Relaxed crystal structures

Mg3Ni2Cu3Sb3 (P3m1), relaxed in r2SCAN:
{"group": "P3m1", "cell": {"a": 4.308, "c": 12.003}, "sites": [["Sb", "1a", 0, 0, 0], ["Cu", "1a", 0, 0, 0.2275], ["Mg", "1a", 0, 0, 0.4435], ["Ni", "1a", 0, 0, 0.6454], ["Sb", "1c", "2/3", "1/3", 0.311], ["Cu", "1c", "2/3", "1/3", 0.5445], ["Mg", "1c", "2/3", "1/3", 0.7826], ["Ni", "1c", "2/3", "1/3", -0.0133], ["Sb", "1b", "1/3", "2/3", 0.6538], ["Cu", "1b", "1/3", "2/3", 0.9044], ["Mg", "1b", "1/3", "2/3", 0.1437]]}

Ti3ZnSb2 (P-4m2), relaxed in r2SCAN:
{"group": "P-4m2", "cell": {"a": 3.932, "c": 7.217}, "sites": [["Zn", "1a", 0, 0, 0], ["Ti", "1b", 0.5, 0.5, 0], ["Ti", "2g", 0, 0.5, 0.3299], ["Sb", "2g", 0, 0.5, 0.7133]]}

NiCu2ZnSb2 (R3m), relaxed in r2SCAN:
{"group": "R3m", "cell": {"a": 4.164, "c": 20.483}, "sites": [["Sb", "3a", 0, 0, 0], ["Ni", "3a", 0, 0, 0.1237], ["Cu", "3a", 0, 0, 0.2476], ["Sb", "3a", 0, 0, 0.4999], ["Cu", "3a", 0, 0, 0.6247], ["Zn", "3a", 0, 0, 0.7523]]}

NiCu2ZnSb2 (Pmm2), relaxed in r2SCAN:
{"group": "Pmm2", "cell": {"a": 4.11, "b": 4.078, "c": 5.879}, "sites": [["Ni", "1a", 0, 0, 0], ["Cu", "1d", 0.5, 0.5, -0.0089], ["Zn", "1b", 0, 0.5, 0.2515], ["Sb", "1b", 0, 0.5, 0.7095], ["Cu", "1c", 0.5, 0, 0.731], ["Sb", "1c", 0.5, 0, 0.2795]]}

NiCuZn3Sb3 (P3m1), relaxed in r2SCAN:
{"group": "P3m1", "cell": {"a": 4.207, "c": 10.502}, "sites": [["Sb", "1a", 0, 0, 0], ["Zn", "1b", "1/3", "2/3", 0.1614], ["Ni", "1a", 0, 0, 0.2413], ["Sb", "1c", "2/3", "1/3", 0.3191], ["Zn", "1a", 0, 0, 0.4873], ["Cu", "1c", "2/3", "1/3", 0.5667], ["Sb", "1b", "1/3", "2/3", 0.6513], ["Zn", "1b", "1/3", "2/3", 0.8998]]}

Mg3NiCuSb3 (P3m1), relaxed in r2SCAN:
{"group": "P3m1", "cell": {"a": 4.294, "c": 10.434}, "sites": [["Sb", "1a", 0, 0, 0], ["Mg", "1b", "1/3", "2/3", 0.1454], ["Ni", "1a", 0, 0, 0.2433], ["Sb", "1c", "2/3", "1/3", 0.3235], ["Mg", "1a", 0, 0, 0.4927], ["Cu", "1c", "2/3", "1/3", 0.5864], ["Sb", "1b", "1/3", "2/3", 0.6682], ["Mg", "1c", "2/3", "1/3", 0.8522]]}

NiCuZn3Sb3 (P3m1), relaxed in r2SCAN:
{"group": "P3m1", "cell": {"a": 4.173, "c": 10.056}, "sites": [["Sb", "1a", 0, 0, 0], ["Zn", "1b", "1/3", "2/3", 0.1622], ["Ni", "1a", 0, 0, 0.2501], ["Sb", "1c", "2/3", "1/3", 0.3343], ["Zn", "1a", 0, 0, 0.5033], ["Cu", "1c", "2/3", "1/3", 0.5957], ["Sb", "1b", "1/3", "2/3", 0.6889], ["Zn", "1c", "2/3", "1/3", 0.86]]}
